Relaxed point defects in Ca2SiO4 (Pnma)

Each is one defect in a periodic cell, named by the atoms that it adds and removes. Nearby atoms may have rearranged, and its site needn't be the most stable one. Unless it was free, the lattice is the bulk crystal's, which may come from another functional.

Ca in place of one O atom (Ca33O63Si16, charge -1, atomic moments summing to 0.4 μB), loosely relaxed in r2SCAN:
112
Lattice="0 -6.7476 -10.1515 0 6.7476 -10.1515 11.2065 -6.7476 0" pbc="T T T"
Ca 0.093 -0.057 -20.216
Ca 8.8 -5.06 -17.734
Ca 5.735 -3.431 -17.724
Ca 2.275 -2.268 -17.49
O 9.33 -7.101 -16.73
O 0.337 -1.708 -16.68
O 6.712 -5.123 -16.469
O 0.969 1.833 -16.515
O 3.733 -0.575 -16.372
O 3.915 -3.176 -16.191
O 6.083 -1.756 -16.15
Si 4.537 -1.776 -15.59
Ca 11.183 -6.673 -15.267
Ca 3.148 -5.125 -15.197
Ca 8.087 -1.719 -15.088
Si 6.715 -5.086 -14.846
O 5.194 -5.043 -14.194
O 7.464 -3.772 -14.196
O 7.42 -6.394 -14.146
O 10.121 -8.386 -13.975
O 4.509 -1.659 -13.977
O 1.827 0.405 -13.767
O 10.788 -5.015 -13.712
O 1.78 -3.75 -13.71
O 1.851 3.037 -13.704
Si 1.11 1.717 -13.069
Si 1.051 -5.063 -13.037
Ca 2.411 -1.637 -12.783
Ca 5.655 -3.31 -12.73
Ca 5.571 0.046 -12.747
Ca 5.579 -6.684 -12.642
Ca 8.777 -5.044 -12.622
Si 10.087 -8.415 -12.354
Si 10.103 -1.672 -12.3
O 9.322 -9.72 -11.709
O 9.368 -7.104 -11.677
O 0.396 -1.702 -11.694
O 0.423 5.068 -11.695
O 9.381 -2.994 -11.639
O 9.387 -0.363 -11.614
O 1.016 -5.042 -11.414
O 6.651 -4.985 -11.443
O 1.08 1.684 -11.441
O 6.612 1.687 -11.422
O 6.06 -8.42 -11.256
O 3.811 -2.886 -11.291
O 6.049 -1.609 -11.207
O 3.79 -0.307 -11.208
O 3.839 3.743 -11.14
O 3.802 -7.091 -10.966
Si 4.599 -8.459 -10.48
Si 4.539 -1.607 -10.547
Ca 3.049 -4.688 -10.355
Ca 11.175 -6.757 -10.189
Ca 3.181 1.668 -10.211
Ca 11.041 -10.13 -10.143
Ca 8.033 -8.428 -10.144
Ca 8.044 -1.693 -10.094
Ca 0.106 3.423 -10.135
Si 6.681 -5.031 -9.823
Si 6.696 1.666 -9.798
O 7.477 -10.526 -9.164
O 7.547 -6.294 -9.22
O 5.163 -5.209 -9.186
O 7.299 -3.695 -9.102
O 7.432 0.355 -9.137
O 5.194 1.676 -9.101
O 4.863 -8.461 -8.86
O 10.058 -8.408 -8.883
O 4.531 -1.7 -8.926
O 1.662 -3.5 -8.769
O 10.086 -1.727 -8.845
O 10.798 -11.828 -8.654
O 10.775 -5.072 -8.663
O 1.754 0.248 -8.656
O 1.883 2.806 -8.662
Ca 3.501 -6.652 -8.417
Si 1.183 -4.962 -8.024
Si 1.063 1.562 -7.983
Ca 8.788 -4.931 -7.631
Ca 5.406 -3.505 -7.56
Ca 2.406 -1.674 -7.623
Ca 5.644 -0.054 -7.613
Ca 6.194 -6.844 -7.467
Si 10.023 -8.398 -7.259
Si 10.042 -1.679 -7.227
O 9.338 -9.729 -6.573
O 9.223 -7.099 -6.617
O 0.333 -1.589 -6.597
O 9.306 -2.98 -6.549
O 1.026 1.697 -6.358
O 6.813 -4.996 -6.33
O 5.983 -1.738 -6.074
O 3.804 -0.303 -6.105
O 3.655 -2.901 -6.014
Si 4.475 -1.63 -5.403
Ca 3.148 -5.037 -5.243
Ca 11.118 -6.714 -5.063
Ca 0.02 -3.303 -5.071
Ca 11.065 -3.384 -5.008
Ca 8.003 -1.668 -5.006
Si 6.752 -5.023 -4.71
O 5.196 -5.029 -4.144
O 7.441 -6.359 -4.038
O 7.458 -3.726 -3.997
O 10.124 -8.402 -3.777
O 4.525 -1.597 -3.774
O 10.732 -5.069 -3.518
O 1.782 0.361 -3.534
Ca 5.585 -3.354 -2.583
Ca 2.452 -1.678 -2.51
Ca 8.725 -5.079 -2.428

Ca in place of one O atom (Ca33O63Si16, charge -3, atomic moments summing to 0.3 μB), relaxed in r2SCAN:
112
Lattice="0 -6.7476 -10.1515 0 6.7476 -10.1515 11.2065 -6.7476 0" pbc="T T T"
Ca 0.052 -0.038 -20.29
O 4.28 -2.02 -19.067
Ca 8.781 -5.057 -17.765
Ca 5.781 -3.291 -17.808
Ca 2.387 -1.998 -17.694
O 9.412 -7.048 -16.76
O 0.418 -1.667 -16.747
O 6.777 -5.077 -16.52
O 1.088 1.734 -16.545
O 3.844 -3.12 -16.254
O 3.634 -0.54 -16.296
O 6.047 -1.72 -16.052
Si 4.476 -1.755 -15.584
Ca 0.042 0.044 -15.256
Ca 3.168 -5.074 -15.193
Ca 8.116 -1.835 -14.991
Si 6.759 -5.108 -14.888
O 5.235 -5.092 -14.312
O 7.469 -6.416 -14.201
O 7.483 -3.807 -14.188
O 10.176 -8.394 -13.972
O 4.432 -1.711 -13.959
O 1.859 0.386 -13.762
O 10.826 -5.031 -13.747
O 1.728 -3.725 -13.741
O 1.868 3.014 -13.73
Si 1.008 -5.054 -13.093
Si 1.138 1.696 -13.085
Ca 2.409 -1.652 -12.752
Ca 5.594 -0.014 -12.818
Ca 8.78 -5.082 -12.651
Ca 5.497 -3.457 -12.661
Ca 5.487 -6.621 -12.545
Si 10.105 -8.425 -12.347
Si 10.156 -1.7 -12.323
O 9.35 -9.729 -11.703
O 9.395 -7.109 -11.689
O 9.448 -3.023 -11.66
O 0.406 -1.704 -11.664
O 9.409 -0.396 -11.669
O 0.468 5.061 -11.678
O 0.919 -5.058 -11.469
O 6.829 -5.007 -11.48
O 6.616 1.614 -11.467
O 1.072 1.654 -11.457
O 3.711 3.626 -11.331
O 3.667 -2.816 -11.169
O 5.997 -1.645 -11.232
O 3.813 -0.25 -11.238
O 5.91 -8.487 -11.117
O 3.607 -7.24 -10.99
Si 4.376 -8.61 -10.526
Ca 3.065 -4.856 -10.527
Si 4.503 -1.568 -10.534
Ca 11.069 -10.146 -10.156
Ca 11.144 -6.768 -10.163
Ca 8.002 -1.731 -10.17
Ca 3.186 1.664 -10.192
Ca 0.097 3.366 -10.205
Ca 7.977 -8.396 -10.098
Si 6.569 -5.1 -9.832
Si 6.715 1.613 -9.84
O 7.557 -10.607 -9.257
O 7.741 -6.18 -9.241
O 7.212 -3.651 -9.16
O 7.42 0.288 -9.163
O 5.223 1.699 -9.138
O 10.098 -8.457 -8.881
O 10.147 -1.732 -8.883
O 4.529 -1.587 -8.909
O 1.874 -6.358 -8.655
O 10.801 -5.056 -8.681
O 1.697 -3.658 -8.747
O 1.791 0.304 -8.656
O 1.842 2.906 -8.678
O 10.801 -11.87 -8.641
Ca 4.157 -6.535 -8.379
Si 1.135 -5.019 -8.021
Si 1.09 1.623 -7.994
Ca 8.802 -4.653 -7.824
Ca 2.451 -1.708 -7.679
Ca 5.501 -3.476 -7.573
Ca 5.627 0.009 -7.601
Si 10.055 -8.453 -7.26
Si 10.116 -1.619 -7.261
Ca 6.987 -6.87 -7.153
O 9.262 -7.157 -6.601
O 9.375 -2.893 -6.558
O 0.379 -1.617 -6.627
O 9.419 -9.79 -6.543
O 1.023 1.703 -6.374
O 7.098 -4.758 -6.27
O 5.997 -1.693 -6.066
O 3.786 -0.293 -6.115
O 3.664 -2.884 -6.007
Si 4.485 -1.605 -5.409
Ca 3.245 -5.069 -5.26
Ca 11.101 -6.704 -5.121
Ca 11.136 -3.356 -5.076
Ca 0.109 -3.34 -5.109
Ca 8.033 -1.661 -5.017
Si 6.874 -4.936 -4.689
O 5.296 -4.998 -4.187
O 7.529 -6.332 -4.101
O 7.518 -3.666 -3.876
O 10.212 -8.448 -3.797
O 4.538 -1.578 -3.78
O 10.695 -5.043 -3.6
O 1.708 0.363 -3.606
Ca 2.439 -1.665 -2.651
Ca 5.597 -3.347 -2.577
Ca 8.761 -5.064 -2.395

Si in place of one O atom (Ca32O63Si17, charge +2), loosely relaxed in r2SCAN:
112
Lattice="0 -6.7476 -10.1515 0 6.7476 -10.1515 11.2065 -6.7476 0" pbc="T T T"
Ca 3.47 -2.946 -18.582
Ca 8.794 -5.144 -17.802
Si 2.016 -0.657 -17.664
Ca 6.265 -3.183 -17.574
O 0.614 -1.373 -16.807
O 9.419 -7.099 -16.711
O 6.793 -5.093 -16.511
O 3.961 -3.122 -16.384
O 3.301 -0.503 -16.391
O 0.86 1.865 -16.305
O 5.877 -1.385 -16.199
Si 4.345 -1.698 -15.691
Ca 3.153 -5.114 -15.28
Ca 0.139 -3.352 -15.251
Ca 11.051 -6.653 -15.061
Ca 11.019 -3.29 -15.111
Ca 8.01 -1.552 -15.128
Si 6.766 -5.04 -14.89
O 5.218 -5.068 -14.305
O 7.525 -6.32 -14.197
O 7.407 -3.668 -14.249
O 4.332 -1.643 -14.077
O 10.197 -8.503 -13.957
O 1.881 -3.767 -13.723
O 1.747 0.426 -13.686
O 10.712 -4.968 -13.606
O 1.803 3.057 -13.624
Si 1.099 -5.056 -13.053
Si 1.039 1.743 -12.999
Ca 5.648 -6.709 -12.791
Ca 5.534 -3.343 -12.795
Ca 5.551 -0.001 -12.765
Ca 2.39 -1.667 -12.734
Ca 8.699 -5.018 -12.563
Si 10.117 -8.505 -12.328
Si 10.066 -1.647 -12.292
O 9.368 -7.167 -11.724
O 0.395 5.04 -11.677
O 9.384 -9.8 -11.641
O 9.313 -2.943 -11.632
O 0.415 -1.758 -11.637
O 9.388 -0.307 -11.605
O 6.163 -8.429 -11.438
O 1.092 -5.069 -11.416
O 6.593 -4.965 -11.443
O 1.008 1.677 -11.381
O 6.454 1.692 -11.395
O 6.022 -1.685 -11.255
O 3.767 -2.98 -11.221
O 3.781 -0.387 -11.25
O 3.954 -7.029 -11.128
O 3.836 3.854 -10.939
Si 4.778 -8.33 -10.572
Si 4.526 -1.682 -10.556
Ca 3.233 -4.958 -10.284
Ca 3.074 1.488 -10.297
Ca 8.039 -8.401 -10.152
Ca 11.104 -6.802 -10.193
Ca 11.197 -10.174 -10.095
Ca 11.132 -3.395 -10.116
Ca 8 -1.612 -10.104
Si 6.686 -4.95 -9.819
Si 6.584 1.75 -9.774
O 7.535 -10.526 -9.215
O 7.442 -6.266 -9.182
O 5.173 -4.946 -9.133
O 7.429 -3.652 -9.129
O 7.25 0.391 -9.119
O 5.202 -8.364 -8.994
O 5.109 1.951 -8.988
O 10.095 -8.477 -8.879
O 4.534 -1.635 -8.933
O 10.208 -1.6 -8.88
O 1.706 2.717 -8.786
O 1.709 0.163 -8.672
O 10.885 -11.963 -8.588
O 10.672 -5.184 -8.648
O 1.93 -3.972 -8.556
Si 0.98 1.48 -8.016
Ca 5.66 -6.598 -7.673
Si 1.097 -5.131 -7.741
Ca 8.737 -5 -7.557
Ca 5.608 -3.271 -7.623
Ca 2.398 -1.783 -7.625
Ca 5.497 0.1 -7.583
Si 10.014 -8.432 -7.256
Si 10.211 -1.583 -7.271
O 9.161 -9.706 -6.628
O 9.315 -7.094 -6.593
O 9.637 -2.946 -6.59
O 0.317 -1.742 -6.578
O 6.67 -4.97 -6.356
O 1.039 1.618 -6.397
O 3.785 -3.002 -6.1
O 6.008 -1.606 -6.069
O 3.7 -0.389 -6.118
Si 4.479 -1.666 -5.433
Ca 11.177 -6.737 -5.073
Ca 3.03 -4.944 -5.06
Ca 8.07 -1.68 -5.028
Si 6.656 -5.008 -4.734
O 5.11 -5.073 -4.141
O 7.4 -6.3 -4.039
O 7.358 -3.693 -4.044
O 10.049 -8.335 -3.763
O 4.481 -1.665 -3.808
O 10.79 -5.009 -3.564
O 1.812 0.358 -3.548
Ca 5.516 -3.394 -2.592
Ca 8.715 -5.025 -2.491
Ca 2.467 -1.641 -2.487
Ca 0.019 -0.017 -0.075

Si in place of one O atom (Ca32O63Si17, charge +4), loosely relaxed in r2SCAN:
112
Lattice="0 -6.7476 -10.1515 0 6.7476 -10.1515 11.2065 -6.7476 0" pbc="T T T"
Ca 2.547 -1.949 -18.154
Ca 8.754 -5.012 -17.771
Ca 5.641 -3.332 -17.747
O 9.395 -7.085 -16.715
O 6.725 -4.971 -16.497
O 0.638 -1.308 -16.518
O 3.65 -3.004 -16.33
O 5.741 -1.472 -16.21
O 3.17 -0.444 -16.091
Si 1.55 0.01 -16.025
Si 4.273 -1.721 -15.554
Ca 3.159 -5.105 -15.278
Ca 0.182 -3.345 -15.178
Ca 7.984 -1.651 -15.23
Si 6.747 -5.003 -14.876
Ca 9.852 -6.634 -14.543
O 1.319 0.34 -14.374
O 7.614 -6.277 -14.25
O 5.23 -5.113 -14.24
O 7.391 -3.662 -14.166
O 4.342 -1.687 -13.952
O 10.027 -8.736 -13.911
O 1.813 2.929 -13.925
O 10.617 -4.792 -13.654
O 1.928 -3.782 -13.684
Si 0.972 1.697 -13.28
Si 1.135 -5.07 -13.023
Ca 5.708 -6.775 -12.721
Ca 5.492 -3.39 -12.716
Ca 5.643 -0.046 -12.672
Ca 2.429 -1.807 -12.604
Ca 8.625 -4.83 -12.439
Si 10.085 -8.611 -12.288
Si 10.127 -1.625 -12.321
O 9.426 -7.157 -11.858
O 0.405 -1.833 -11.666
O 1.199 1.42 -11.723
O 0.466 5.038 -11.732
O 9.38 -2.902 -11.594
O 9.447 -0.312 -11.611
O 9.362 -9.84 -11.5
O 1.115 -5.044 -11.391
O 6.589 -5.009 -11.414
O 6.652 1.671 -11.413
O 6.1 -8.449 -11.206
O 3.858 -7.111 -11.228
O 6.051 -1.731 -11.184
O 3.801 -0.4 -11.222
O 3.799 3.761 -11.191
O 3.764 -3.007 -11.11
Si 4.583 -8.43 -10.565
Si 4.543 -1.683 -10.504
Ca 0.025 -0.05 -10.259
Ca 3.191 1.628 -10.272
Ca 0.085 -6.75 -10.21
Ca 3.233 -5.101 -10.219
Ca 0.012 3.357 -10.21
Ca 8.079 -8.431 -10.089
Ca 8.061 -1.608 -10.086
Ca 0.026 -3.438 -10.024
Si 6.706 -5 -9.793
Si 6.69 1.727 -9.79
O 7.483 -6.316 -9.176
O 7.427 -10.454 -9.119
O 5.205 -5.03 -9.105
O 7.471 -3.699 -9.137
O 7.444 0.423 -9.119
O 5.174 1.747 -9.122
O 4.634 -8.413 -8.928
O 10.196 -8.431 -8.899
O 4.583 -1.626 -8.886
O 10.766 -5.113 -8.758
O 10.481 -1.625 -8.784
O 1.801 2.897 -8.776
O 1.956 -6.567 -8.708
O 1.809 0.306 -8.719
O 10.926 -11.939 -8.427
O 2.007 -3.939 -8.305
Si 1.062 1.605 -8.059
Si 1.263 -5.317 -7.915
Ca 5.741 -6.722 -7.722
Ca 5.618 -3.309 -7.674
Ca 2.481 -1.642 -7.654
Ca 8.821 -5.022 -7.602
Ca 5.632 0.07 -7.628
Si 10.12 -8.388 -7.278
Si 10.274 -1.543 -7.194
O 9.371 -9.708 -6.615
O 9.349 -7.088 -6.633
O 9.704 -2.939 -6.581
O 0.424 -1.644 -6.591
O 1.037 1.689 -6.434
O 6.646 -5.039 -6.339
O 3.852 -2.886 -6.162
O 6.097 -1.627 -6.139
O 3.832 -0.309 -6.119
Si 4.593 -1.596 -5.463
Ca 8.036 -2.023 -5.173
Ca 11.069 -9.95 -5.058
Ca 11.167 -6.674 -5.085
Ca 3.383 -4.693 -5.113
Si 6.708 -5.128 -4.714
O 7.434 -6.432 -4.053
O 5.191 -5.12 -4.039
O 7.437 -3.826 -4.036
O 10.08 -8.363 -3.795
O 4.624 -1.704 -3.844
O 1.825 0.354 -3.564
O 10.829 -5.006 -3.533
Ca 2.514 -1.65 -2.615
Ca 8.778 -5.079 -2.476
Ca 5.662 -3.4 -2.513

Si in place of one O atom (Ca32O63Si17, charge +6), loosely relaxed in r2SCAN:
112
Lattice="0 -6.7476 -10.1515 0 6.7476 -10.1515 11.2065 -6.7476 0" pbc="T T T"
Ca 2.418 -2.08 -18.054
Ca 8.679 -5.039 -17.876
Ca 5.601 -3.338 -17.806
Si 10.494 -8.23 -17.332
O 9.482 -7.046 -16.934
O 6.702 -4.974 -16.534
O 1.343 1.472 -16.513
O 3.623 -2.974 -16.318
O 0.692 -1.171 -16.258
O 5.771 -1.498 -16.245
O 3.226 -0.384 -16.113
Si 1.674 0.032 -15.77
Si 4.306 -1.704 -15.574
Ca 3.167 -5.1 -15.317
Ca 7.968 -1.673 -15.237
Ca 0.149 -3.348 -15.116
Ca 10.864 -3.264 -14.991
Si 6.742 -5.019 -14.912
Ca 9.749 -6.579 -14.741
O 7.576 -6.319 -14.303
O 5.225 -5.104 -14.272
O 7.437 -3.699 -14.195
O 1.571 0.367 -14.16
O 9.941 -8.631 -14.01
O 4.36 -1.658 -13.98
O 1.683 3.011 -13.785
O 1.942 -3.779 -13.68
O 10.619 -4.96 -13.609
Si 0.97 1.691 -13.158
Si 1.181 -5.086 -13.036
Ca 5.513 -3.386 -12.773
Ca 5.628 -0.013 -12.754
Ca 5.647 -6.782 -12.75
Ca 2.434 -1.745 -12.649
Si 9.993 -8.526 -12.385
Ca 8.61 -4.875 -12.386
Si 10.115 -1.589 -12.24
O 9.309 -7.135 -11.836
O 0.341 -1.728 -11.822
O 0.454 5.146 -11.668
O 9.311 -9.807 -11.639
O 1.144 1.477 -11.589
O 9.428 -2.912 -11.546
O 9.406 -0.297 -11.514
O 6.618 1.671 -11.466
O 1.173 -5.103 -11.407
O 6.555 -5.043 -11.415
O 6.056 -1.704 -11.299
O 3.804 -0.362 -11.263
O 5.995 -8.419 -11.168
O 3.745 -7.096 -11.19
O 3.786 -2.956 -11.201
O 3.731 3.757 -11.198
Si 4.57 -1.647 -10.586
Si 4.472 -8.422 -10.542
Ca 3.31 -4.965 -10.356
Ca 0.006 -3.421 -10.354
Ca 3.191 1.618 -10.271
Ca 8.017 -8.457 -10.155
Ca 11.128 -6.817 -10.237
Ca 0.01 -6.637 -10.182
Ca 7.94 -1.649 -10.152
Ca 0.158 3.366 -10.222
Si 6.7 -5.04 -9.795
Si 6.65 1.71 -9.845
O 7.383 -10.467 -9.179
O 7.481 -3.736 -9.152
O 7.413 0.399 -9.186
O 5.15 1.722 -9.151
O 7.462 -6.36 -9.15
O 5.194 -5.035 -9.118
O 10.141 -8.635 -8.997
O 4.661 -1.624 -8.967
O 4.45 -8.381 -8.898
O 10.755 -5.073 -8.779
O 2.121 -3.909 -8.655
O 1.656 0.172 -8.656
O 1.88 2.76 -8.722
O 0.036 5.214 -8.608
O 10.922 -11.69 -8.504
Si 1.018 1.54 -8.029
Ca 2.626 -1.656 -7.834
Ca 5.658 -6.707 -7.72
Si 0.925 -4.282 -7.677
Ca 5.627 -3.327 -7.696
Ca 8.846 -5.078 -7.647
Ca 5.642 0.072 -7.646
Si 10.131 -8.757 -7.399
O 0.482 -2.776 -6.991
O 9.849 -2.881 -6.682
O 9.214 -9.838 -6.588
O 9.861 -7.351 -6.649
O 6.745 -5.035 -6.393
O 0.983 1.664 -6.403
O 3.817 -2.88 -6.261
O 6.07 -1.638 -6.155
O 3.805 -0.31 -6.181
Si 4.553 -1.6 -5.514
Ca 8.042 -2.078 -5.299
Ca 11.203 -6.666 -4.985
Ca 3.337 -4.485 -4.95
Si 6.742 -5.105 -4.764
O 7.468 -6.42 -4.119
O 5.221 -5.084 -4.114
O 7.471 -3.813 -4.072
O 4.534 -1.758 -3.896
O 10.054 -8.303 -3.72
O 1.858 0.352 -3.606
O 10.845 -5.021 -3.488
Ca 2.471 -1.633 -2.586
Ca 8.741 -5.091 -2.5
Ca 5.685 -3.365 -2.523

Si in place of one O atom (Ca32O63Si17, charge -2), loosely relaxed in r2SCAN:
112
Lattice="0 -6.7476 -10.1515 0 6.7476 -10.1515 11.2065 -6.7476 0" pbc="T T T"
Ca 5.786 -3.365 -17.75
Ca 8.834 -5.042 -17.664
Ca 2.494 -2.096 -17.513
O 9.403 -7.176 -16.775
O 0.394 -1.862 -16.685
O 6.691 -5.094 -16.457
O 0.478 2.028 -16.494
O 6.116 -1.66 -16.282
O 4.026 -3.188 -16.134
O 3.787 -0.582 -15.95
Si 4.688 -1.819 -15.482
Ca 0.082 0.061 -15.402
Ca 3.2 -5.119 -15.198
Ca 8.052 -1.626 -15.165
Ca 11.092 -3.24 -15.071
Si 6.734 -5.073 -14.835
O 7.499 -6.387 -14.207
O 7.481 -3.754 -14.197
O 5.237 -5.099 -14.125
O 10.133 -8.369 -13.997
O 4.792 -1.839 -13.863
O 1.858 0.393 -13.777
O 10.803 -5.081 -13.708
O 1.803 -3.738 -13.745
O 1.823 3.033 -13.722
Si 1.123 1.69 -13.085
Si 1.076 -5.045 -13.049
Ca 2.499 -1.666 -12.8
Ca 5.748 -6.822 -12.678
Ca 8.828 -5.047 -12.655
Ca 5.628 -0.012 -12.702
Ca 5.734 -3.423 -12.575
Si 10.11 -8.376 -12.375
Si 10.111 -1.603 -12.265
O 0.437 -1.647 -11.75
O 9.349 -9.688 -11.737
O 9.392 -7.083 -11.658
O 9.402 -2.958 -11.653
O 0.443 5.11 -11.676
O 9.376 -0.317 -11.567
O 1.094 1.671 -11.451
O 6.826 -5.119 -11.438
O 1.061 -5.019 -11.44
O 6.658 1.659 -11.401
O 3.925 -7.167 -11.25
O 6.1 -8.54 -11.212
O 3.796 -2.932 -11.226
O 3.808 -0.33 -11.21
O 3.787 3.717 -11.201
O 6.067 -1.658 -11.121
Si 4.582 -8.497 -10.528
Si 4.524 -1.644 -10.521
Ca 3.252 -5.057 -10.444
Ca 11.142 -10.082 -10.226
Ca 0.018 -0.01 -10.165
Ca 3.175 1.682 -10.189
Ca 0.067 3.398 -10.166
Ca 8.067 -8.428 -10.079
Ca 0.128 -6.738 -10.027
Ca 8.097 -1.677 -10.043
Si 6.78 -5.076 -9.811
Si 6.723 1.665 -9.773
O 5.239 -4.987 -9.31
O 7.504 -10.532 -9.141
O 7.419 -6.405 -9.101
O 7.503 -3.762 -9.137
O 7.435 0.353 -9.088
O 5.206 1.695 -9.109
O 4.704 -8.59 -8.917
O 10.109 -8.345 -8.851
O 10.167 -1.769 -8.862
O 4.52 -1.646 -8.897
O 10.655 -11.727 -8.785
O 1.843 2.918 -8.669
O 10.762 -5.064 -8.644
O 1.451 -3.333 -8.597
O 1.801 0.34 -8.642
Si 2.378 -6.343 -8.257
Si 1.065 1.648 -7.981
Si 0.922 -4.767 -7.938
Ca 5.286 -6.712 -7.678
Ca 5.483 -3.426 -7.675
Ca 8.699 -5.082 -7.561
Ca 2.413 -1.627 -7.592
Ca 5.624 -0.002 -7.606
Si 10.092 -8.364 -7.225
Si 10.116 -1.773 -7.242
O 9.289 -9.641 -6.579
O 9.318 -3.051 -6.571
O 9.377 -7.037 -6.541
O 0.38 -1.601 -6.515
O 6.56 -5.069 -6.364
O 1.067 1.703 -6.353
O 3.76 -2.976 -6.091
O 6.043 -1.724 -6.146
O 3.829 -0.35 -6.069
Si 4.545 -1.696 -5.445
Ca 3.09 -5.139 -5.331
Ca 11.173 -6.695 -5.058
Ca 8.054 -1.691 -5.058
Ca 11.1 -3.396 -5.015
Si 6.631 -5.058 -4.742
O 7.408 -6.341 -4.055
O 5.116 -5.084 -4.076
O 7.38 -3.746 -4.078
O 4.613 -1.691 -3.822
O 10.079 -8.289 -3.736
O 1.814 0.384 -3.552
O 10.748 -5.059 -3.518
Ca 5.565 -3.426 -2.565
Ca 2.489 -1.681 -2.571
Ca 8.721 -5.049 -2.466

Si in place of one O atom (Ca32O63Si17, charge +3, atomic moments summing to 0.5 μB), loosely relaxed in r2SCAN:
112
Lattice="0 -6.7476 -10.1515 0 6.7476 -10.1515 11.2065 -6.7476 0" pbc="T T T"
Ca 3.535 -3.046 -18.566
Ca 8.787 -5.158 -17.808
Ca 6.319 -3.171 -17.551
Si 2.002 -0.642 -17.529
O 0.654 -1.402 -16.805
O 9.455 -7.097 -16.715
O 6.801 -5.1 -16.51
O 3.975 -3.142 -16.369
O 3.281 -0.561 -16.398
O 0.926 1.78 -16.317
O 5.88 -1.383 -16.188
Si 4.371 -1.733 -15.669
Ca 3.152 -5.122 -15.267
Ca 0.105 -3.381 -15.228
Ca 11.023 -3.311 -15.137
Ca 8.022 -1.549 -15.122
Ca 11.024 -6.675 -15.025
Si 6.765 -5.046 -14.887
O 5.219 -5.071 -14.298
O 7.409 -3.672 -14.254
O 7.525 -6.327 -14.195
O 4.335 -1.65 -14.065
O 10.18 -8.512 -13.959
O 1.867 -3.768 -13.724
O 1.744 0.432 -13.694
O 10.704 -4.97 -13.617
O 1.784 3.061 -13.631
Si 1.097 -5.064 -13.054
Si 1.028 1.742 -13.001
Ca 5.64 -6.71 -12.784
Ca 5.55 -3.34 -12.79
Ca 5.56 0.004 -12.762
Ca 2.389 -1.669 -12.737
Ca 8.693 -5.021 -12.562
Si 10.111 -8.5 -12.331
Si 10.058 -1.661 -12.312
O 9.361 -7.166 -11.729
O 0.382 5.048 -11.678
O 9.387 -9.8 -11.642
O 9.303 -2.951 -11.646
O 0.411 -1.747 -11.645
O 9.358 -0.322 -11.641
O 6.138 -8.416 -11.4
O 1.089 -5.066 -11.418
O 6.588 -4.97 -11.441
O 0.998 1.678 -11.385
O 6.456 1.698 -11.392
O 6.021 -1.676 -11.253
O 3.776 -0.377 -11.254
O 3.767 -2.968 -11.227
O 3.913 -7.033 -11.123
O 3.812 3.855 -10.916
Si 4.742 -8.322 -10.552
Si 4.523 -1.67 -10.56
Ca 3.25 -4.948 -10.317
Ca 3.054 1.492 -10.313
Ca 8.045 -8.397 -10.161
Ca 11.096 -6.795 -10.188
Ca 11.194 -10.164 -10.127
Ca 11.104 -3.397 -10.137
Ca 7.99 -1.618 -10.114
Si 6.687 -4.953 -9.818
Si 6.588 1.756 -9.774
O 7.536 -10.518 -9.214
O 7.449 -6.269 -9.182
O 5.174 -4.956 -9.13
O 7.429 -3.652 -9.134
O 7.253 0.396 -9.119
O 5.125 -8.334 -8.96
O 5.115 1.964 -8.979
O 10.104 -8.484 -8.892
O 4.529 -1.625 -8.936
O 10.243 -1.584 -8.886
O 1.674 2.787 -8.771
O 10.667 -5.169 -8.656
O 1.723 0.218 -8.681
O 10.903 -11.966 -8.589
O 1.971 -3.99 -8.56
Si 0.971 1.52 -8.017
Si 1.09 -5.083 -7.765
Ca 5.701 -6.592 -7.664
Ca 8.739 -5.004 -7.557
Ca 5.603 -3.269 -7.628
Ca 2.414 -1.739 -7.641
Ca 5.498 0.102 -7.581
Si 10.019 -8.445 -7.269
Si 10.214 -1.591 -7.282
O 9.167 -9.723 -6.644
O 9.325 -7.108 -6.602
O 9.646 -2.946 -6.605
O 0.329 -1.77 -6.599
O 6.676 -4.956 -6.352
O 1.032 1.629 -6.396
O 3.772 -2.989 -6.106
O 6.004 -1.606 -6.069
O 3.698 -0.383 -6.117
Si 4.477 -1.662 -5.432
Ca 11.193 -6.755 -5.085
Ca 3.061 -4.89 -5.016
Ca 8.058 -1.68 -5.037
Si 6.666 -4.997 -4.73
O 5.122 -5.061 -4.13
O 7.405 -6.295 -4.042
O 7.368 -3.684 -4.036
O 10.064 -8.363 -3.783
O 4.479 -1.671 -3.806
O 10.785 -5.035 -3.561
O 1.817 0.354 -3.548
Ca 5.532 -3.382 -2.575
Ca 8.71 -5.025 -2.498
Ca 2.454 -1.639 -2.492
Ca 11.165 -6.736 -0.127
